Relaxed structures: amorphous Sn55Ge25In20 oxide

A learned potential made each cell by melting and quenching, and DFT then relaxed it at 0 K.

A cell of the glass, with its volume free (Ge9In6O65Sn19), relaxed in r2SCAN+rVV10:
99
Lattice="10.8355 0 0 0 10.8355 0 0 0 10.8355" pbc="T T T"
O 0.114 3.776 0.068
Sn 10.202 9.883 0.057
Sn 4.697 2.72 0.156
O 6.597 7.131 0.364
O 8.167 4.489 0.802
In 2.435 8.074 0.795
O 4.073 0.945 0.891
Ge 10.621 2.323 0.876
O 1.553 5.996 0.894
O 3.134 3.819 0.963
O 5.805 9.805 1.088
O 8.488 10.116 1.238
Sn 7.47 8.439 1.427
O 8.988 2.086 1.608
O 6.063 2.383 1.672
O 9.171 7.309 1.676
O 1.206 1.876 1.819
Ge 7.62 3.226 1.78
O 3.738 7.025 2.021
O 2.716 9.859 1.971
O 10.787 10.365 2.055
Ge 1.541 0.212 2.335
Sn 5.32 0.416 2.404
Sn 2.421 5.389 2.589
In 8.976 0.446 3.026
Ge 9.883 6.46 2.992
O 9.77 4.718 3.197
O 6.301 5.771 3.284
O 6.671 8.53 3.304
O 0.807 6.648 3.389
O 7.598 3.323 3.544
O 6.917 0.619 3.59
Sn 4.916 7.313 3.658
O 2.104 3.762 3.841
O 1.779 0.507 4.09
O 9.917 2.101 4.086
O 3.723 5.748 4.105
O 4.419 0.417 4.258
Ge 6.558 4.533 4.461
O 9.28 7.237 4.505
O 3.609 8.659 4.492
Ge 9.214 3.707 4.592
O 9.156 9.934 4.599
O 5.256 3.449 4.928
Ge 2.872 10.138 4.971
In 0.969 2.322 5.06
Sn 7.702 8.372 5.128
O 1.053 9.152 5.283
Sn 3.407 4.27 5.367
Sn 6.03 0.963 5.474
O 7.974 4.677 5.535
In 0.48 7.09 5.499
O 5.912 7.287 5.463
Ge 10.468 10.083 5.798
O 10.472 3.828 5.904
O 1.869 5.62 6.015
O 6.751 9.964 6.15
O 7.584 1.9 6.236
O 2.764 2.583 6.211
O 0.003 0.85 6.387
O 2.868 10.741 6.629
O 4.216 5.209 6.968
O 10.043 6.433 6.995
O 9.703 9.179 7.058
O 5.097 1.586 7.193
O 7.647 7.814 7.168
Sn 5.631 7.792 7.437
O 3.704 7.977 7.422
Sn 2.527 6.317 7.739
Ge 3.25 1.689 7.774
Sn 9.979 4.634 7.765
O 1.245 7.83 7.882
Sn 7.963 9.599 8.061
Sn 7.161 2.062 8.191
Sn 10.619 1.242 8.439
O 1.544 2.134 8.413
O 9.381 2.867 8.393
O 6.875 3.978 8.448
In 2.359 9.531 8.395
O 8.503 0.571 8.57
Sn 4.978 4.675 8.706
O 0.961 5.096 8.653
O 6.025 6.375 8.758
O 6.044 9.416 8.753
In 10.29 7.499 8.877
O 3.451 0.415 9.038
O 0.417 10.242 8.982
O 3.802 3.052 9.085
O 9.1 5.76 9.31
O 3.325 5.737 9.487
O 8.854 8.806 9.729
O 6.028 1.404 9.868
O 3.531 8.923 10.103
Sn 7.336 5.601 10.215
Sn 4.912 10.412 10.152
Sn 1.884 4.534 10.365
O 10.342 1.068 10.524
O 5.602 4.48 10.648
O 0.529 8.28 10.742

A cell of the glass, with its volume free (Ge9In6O65Sn19), relaxed in r2SCAN+rVV10:
99
Lattice="10.8689 0 0 0 10.8689 0 0 0 10.8689" pbc="T T T"
O 5.296 0.846 0.061
In 7.632 4.568 0.353
Ge 0.147 5.662 0.443
Sn 3.834 8.612 0.424
Sn 7.111 8.942 0.408
O 8.055 10.693 0.455
O 0.184 0.024 0.63
Ge 0.478 8.95 0.812
O 3.132 3.854 1.031
O 8.068 2.5 1.132
O 10.523 7.267 1.1
O 5.599 7.806 1.248
O 2.041 8.415 1.414
O 5.512 2.681 1.942
Sn 1.444 3.005 1.913
O 6.422 5.162 1.914
Sn 4.469 0.893 2.01
O 2.451 1.161 1.998
O 0.815 5.041 1.998
Sn 4.58 4.508 2.193
O 4.229 9.712 2.173
O 10.53 2.338 2.324
O 10.392 9.316 2.319
O 3.676 6.339 2.354
O 7.758 8.773 2.395
Sn 10.22 0.445 2.458
O 6.37 0.462 2.715
Ge 7.216 2.077 2.661
O 8.714 5.808 2.72
Sn 9.401 7.655 2.911
Sn 4.824 7.928 3.175
O 8.577 0.826 3.49
In 1.818 6.438 3.458
Ge 7.301 5.166 3.578
O 7.45 3.386 3.802
O 1.938 2.936 3.895
O 4.292 1.438 3.998
O 4.511 4.291 4.147
O 6.074 6.491 4.053
Sn 7.413 10.098 4.055
O 0.332 0.052 4.215
In 2.311 0.808 4.208
O 0.047 7.261 4.213
O 3.163 7.827 4.39
O 5.907 8.901 4.628
O 8.754 8.587 4.722
Ge 3.062 3.802 4.954
O 2.039 5.187 5.223
O 7.733 5.38 5.335
O 3.369 10.411 5.481
O 6.931 0.338 5.725
In 4.995 1.071 5.932
O 10.242 5.403 5.945
Sn 6.419 7.217 5.943
Ge 0.077 10.806 5.998
Sn 9.967 7.634 6.095
O 1.292 1.203 6.225
O 9.157 2.663 6.191
Sn 2.918 8.646 6.206
O 3.543 2.766 6.307
Ge 8.861 4.358 6.268
O 0.63 9.097 6.269
O 9.411 10.791 6.77
O 4.89 8.154 6.957
O 6.385 2.656 7.07
O 5.597 5.735 7.071
O 8.055 7.559 7.072
Sn 7.99 1.331 7.208
In 1.038 5.437 7.229
O 2.571 6.799 7.164
O 4.128 0.554 7.845
Sn 2.431 1.846 7.773
O 8.278 4.716 7.907
O 10.428 6.949 7.985
O 1.434 3.639 8.114
O 2.796 9.141 8.102
Sn 6.176 4.243 8.316
Sn 4.218 6.739 8.313
O 6.634 0.434 8.709
O 1.04 0.527 8.702
O 4.172 4.756 8.906
Sn 8.6 6.576 8.904
O 8.881 1.749 9.119
Ge 1.79 9.885 9.235
Ge 4.893 0.012 9.363
O 3.196 2.221 9.55
O 6.811 5.839 9.632
Sn 2.526 4.034 9.908
O 0.585 8.834 9.913
O 6.55 3.23 9.991
O 1.351 5.683 10.046
O 5.462 9.248 9.964
In 10.67 1.516 10.08
O 3.625 7.089 10.111
O 8.466 8.056 10.202
O 3.16 10.332 10.319
Sn 7.279 1.395 10.401
O 9.473 5.243 10.5
O 0.811 3.132 10.833

A cell of the glass, with its volume free (Ge8In8O66Sn19), relaxed in r2SCAN+rVV10:
101
Lattice="10.8144 0 0 0 10.8144 0 0 0 10.8144" pbc="T T T"
Ge 3.079 3.294 0.162
O 8.756 3.009 0.256
O 2.913 5.016 0.46
O 0.476 3.901 0.639
Ge 3.398 8.524 0.722
Ge 1.019 0.647 0.771
O 7.048 8.943 0.807
In 10.753 8.112 0.949
O 8.098 0.62 1.121
O 7.039 5.973 1.183
O 4.482 7.167 1.19
Sn 4.281 0.552 1.258
O 4.181 2.633 1.357
O 10.699 1.386 1.775
O 1.956 8.265 1.827
O 6.902 2.807 1.932
O 9.861 6.339 1.896
Ge 8.162 9.894 1.892
Ge 0.062 4.862 2.001
O 2.281 0.242 2.059
Sn 8.901 2.16 2.131
O 4.359 9.475 2.181
O 9.74 9.31 2.259
Sn 5.864 8.108 2.46
In 3.124 6.225 2.667
O 9.462 4.014 2.817
Sn 8.144 5.694 2.843
O 1.337 5.376 3.019
O 4.929 1.064 3.181
O 6.947 10.033 3.208
Sn 5.491 3.061 3.294
O 7.398 7.446 3.489
Sn 1.98 9.639 3.529
O 3.909 4.39 3.578
O 6.506 4.788 3.748
O 4.706 7.055 3.832
O 1.187 2.812 3.871
O 9.113 1.222 3.974
O 2.234 7.856 4.371
O 0.428 10.461 4.574
O 8.81 5.803 4.745
O 6.795 2.27 4.751
Sn 7.463 0.287 4.892
Ge 4.373 0.706 4.883
O 3.025 10.503 4.939
Sn 0.051 1.713 5.071
Sn 2.57 3.714 5.058
Sn 5.42 5.718 5.159
O 4.15 2.402 5.252
O 8.478 9.437 5.377
O 1.455 5.374 5.678
O 10.603 7.571 5.666
O 9.605 3.285 5.79
Sn 10.33 5.17 5.805
O 5.642 10.778 5.849
In 8.169 7.411 5.936
O 3.919 4.914 6.222
Sn 10.3 9.521 6.166
Sn 1.821 7.479 6.275
O 1.508 2.551 6.393
O 6.099 7.246 6.361
Sn 7.582 2.994 6.534
O 6.579 4.695 6.616
O 8.04 1.031 6.722
O 10.462 0.618 6.891
O 9.263 5.814 7.328
O 3.455 8.273 7.262
O 1.062 9.175 7.294
O 8.921 8.459 7.774
O 6.008 2.33 7.858
In 5.004 4.141 8.048
O 1.124 6.674 7.986
O 3.128 0.504 8.113
Sn 5.088 7.557 8.095
Ge 9.268 1.153 8.18
In 5.189 0.505 8.253
O 8.704 2.894 8.339
In 1.832 2.156 8.379
O 5.887 9.363 8.602
O 4.138 5.915 8.752
Sn 10.03 6.937 8.814
O 1.016 4.199 8.869
In 2.26 9.606 8.904
O 8.227 0.183 9.244
O 3.52 3.233 9.248
O 10.707 1.671 9.255
O 6.768 7.072 9.318
Sn 2.194 5.878 9.536
Sn 7.696 9.07 9.505
Sn 10.119 3.638 9.801
O 6.311 4.262 9.833
O 8.984 5.419 9.865
O 2.849 7.823 9.965
Ge 7.265 5.645 10.309
O 9.287 8.184 10.26
O 5.486 0.909 10.442
O 0.514 6.599 10.419
In 6.901 2.332 10.578
O 0.804 10.016 10.598
O 2.117 1.777 10.709
O 3.596 10.05 10.657

A cell of the glass, with its volume free (Ge9In6O65Sn19), relaxed in r2SCAN+rVV10:
99
Lattice="10.7957 0 0 0 10.7957 0 0 0 10.7957" pbc="T T T"
O 9.695 6.678 0.163
O 1.541 6.416 0.38
Ge 8.696 5.064 0.585
O 5.468 10.59 0.626
Sn 6.567 1.677 0.671
O 10.74 9.233 0.711
Ge 1.384 1.568 0.775
O 2.569 2.832 0.797
O 8.139 3.187 0.769
Sn 3.412 7.075 0.9
O 5.332 7.797 0.896
O 10.448 1.706 0.957
Sn 0.247 7.353 1.573
O 7.862 9.638 1.63
O 3.452 5.224 1.841
O 1.957 0.612 2.129
O 2.178 8.042 2.168
Sn 5.9 9.177 2.213
O 8.713 5.254 2.35
O 7.178 1.513 2.55
In 9.142 2.166 2.635
O 9.696 7.871 2.898
O 4.725 1.197 3.025
O 0.681 6.032 3.208
O 7.1 7.632 3.215
O 4.218 9.219 3.193
Ge 3.034 1.349 3.347
O 9.859 0.145 3.417
O 10.638 3.243 3.456
Sn 2.366 4.909 3.51
Sn 8.525 9.411 3.518
Ge 7.709 6.028 3.551
O 2.693 2.999 3.772
O 6.406 4.871 3.863
Ge 2.813 8.483 3.862
O 6.652 9.992 3.974
O 3.219 6.691 4.247
O 1.073 8.78 4.25
Sn 6.136 1.103 4.446
O 2.507 0.244 4.62
Sn 10.505 7.166 4.623
Sn 0.551 10.716 4.713
O 8.866 6.003 4.948
O 7.961 1.577 5.017
Ge 0.083 3.312 5.167
O 9.25 8.77 5.228
Ge 5.855 4.312 5.421
O 1.378 4.55 5.419
O 5.261 2.66 5.498
O 0.4 1.666 5.721
O 3.27 8.622 5.716
O 4.288 5.033 5.772
Ge 4.134 6.869 5.879
O 5.743 7.504 5.912
O 9.445 3.586 6.112
O 5.273 0.249 6.235
O 0.238 7.361 6.495
O 0.338 10.023 6.62
O 7.04 4.45 6.657
In 6.085 9.249 6.93
In 8.367 1.671 7.008
Sn 8.912 5.268 7.109
O 2.718 2.226 7.169
O 2.989 6.581 7.239
Sn 1.864 8.291 7.168
O 7.921 10.199 7.216
In 2.573 4.417 7.28
Sn 9.429 8.867 7.28
Sn 4.675 1.76 7.487
In 1.157 0.979 7.739
O 8.54 7.144 7.662
O 0.002 5.112 7.832
O 6.596 2.163 8.11
O 10.044 1.656 8.239
O 2.317 9.928 8.229
O 6.052 6.033 8.312
O 4.421 3.697 8.429
Sn 6.421 4.147 8.832
O 8.423 4.078 8.782
O 5.149 8.808 8.857
O 1.067 7.676 8.977
O 10.09 9.707 9.049
O 4.331 0.788 9.225
O 2.021 4.444 9.314
Sn 0.438 5.746 9.625
O 7.577 8.522 9.81
Sn 6.191 7.144 9.889
Sn 1.227 9.472 9.935
O 1.409 0.712 10.021
In 9.469 2.497 9.996
Ge 4.478 10.036 9.959
O 4.253 6.004 10.234
O 8.064 0.787 10.394
Sn 3.63 4.087 10.5
Sn 8.824 9.708 10.642
O 5.499 3.181 10.696
O 7.121 5.521 10.717
O 3.121 9.098 10.706
O 10.269 4.315 10.761

A cell of the glass, with its volume free (Ge9In8O68Sn19), relaxed in r2SCAN+rVV10:
104
Lattice="10.9865 0 0 0 10.9865 0 0 0 10.9865" pbc="T T T"
O 10.79 4.618 0.244
O 4.62 10.517 0.154
O 1.77 10.388 0.269
Sn 4.385 3.669 0.442
Sn 8.743 10.782 0.51
Sn 5.596 8.674 0.616
O 5.907 1.967 0.793
O 7.456 6.518 0.871
O 4.343 7.094 0.951
O 1.687 7.154 0.99
Sn 0.479 8.89 1.038
Ge 3.167 0.196 1.074
Sn 10.221 2.836 1.094
O 7.449 9.295 1.055
O 3.206 1.965 1.233
O 8.249 3.359 1.284
O 10.16 7.455 1.413
O 0.601 1.503 1.78
O 5.62 4.523 1.815
O 3.126 4.447 2.018
O 9.987 10.018 1.983
O 8.397 0.955 2.109
In 0.317 5.855 2.087
Ge 7.042 2.029 2.155
Sn 7.504 4.987 2.243
O 0.348 3.847 2.509
In 8.517 8.056 2.527
O 5.22 8.897 2.573
O 3.457 10.746 2.713
Sn 2.059 2.901 2.789
In 4.543 5.985 2.82
O 9.267 5.469 2.905
O 1.216 9.29 2.93
In 0.262 0.178 3.311
O 6.036 0.89 3.468
O 6.977 3.178 3.547
O 6.656 6.437 3.51
O 2.997 7.159 3.633
Ge 5.952 10.105 3.665
Sn 3.029 9.126 3.779
O 7.586 9.569 3.906
O 1.875 1.454 4.145
O 0.675 6.027 4.246
O 9.272 7.545 4.417
O 2.675 3.937 4.604
O 9.979 3.565 4.789
Sn 9.781 5.588 4.877
O 4.76 9.658 4.917
O 4.666 5.855 5.018
Sn 2.477 5.837 5.123
Sn 6.277 2.198 5.22
O 10.577 0.351 5.268
Ge 6.382 6.159 5.334
O 7.775 5.054 5.575
O 2.247 9.569 5.581
In 8.43 8.892 5.702
O 4.613 1.186 5.87
O 7.979 1.419 5.916
In 2.768 2.269 5.889
Sn 10.028 2.207 6.14
O 6.756 7.645 6.201
O 5.593 3.682 6.282
Sn 0.68 10.315 6.659
Sn 3.941 10.426 6.74
O 2.067 6.786 6.776
O 10.238 8.84 6.75
O 0.865 2.696 6.86
O 9.821 5.866 6.897
O 2.3 0.527 7.226
O 7.623 10.095 7.216
O 4.275 8.496 7.299
Ge 8.496 4.838 7.446
O 8.958 3.135 7.613
O 3.18 3.481 7.617
O 10.054 0.731 7.815
O 4.515 5.852 7.944
Ge 3.366 7.101 7.914
Sn 8.03 0.952 7.968
O 6.904 5.37 7.981
In 6.315 8.726 8.062
Sn 5.166 3.956 8.241
Ge 1.606 3.261 8.402
O 5.136 10.643 8.387
O 6.511 2.149 8.48
O 0.853 4.817 8.568
O 0.845 9.673 8.551
Sn 10.098 8.448 8.723
O 8.203 7.808 8.902
O 8.936 5.117 9.339
O 2.841 7.649 9.505
In 0.462 0.442 9.681
O 4.283 2.502 9.749
Ge 10.648 5.388 9.675
O 0.043 7.078 9.745
O 1.358 2.258 9.78
O 5.807 7.774 9.847
O 7.478 0.112 9.882
Sn 5.584 0.983 9.884
Sn 7.172 6.163 9.887
O 5.827 4.591 10.125
O 3.076 4.927 10.426
O 10.134 9.661 10.423
O 9.798 1.398 10.704
Ge 2.97 6.589 10.885
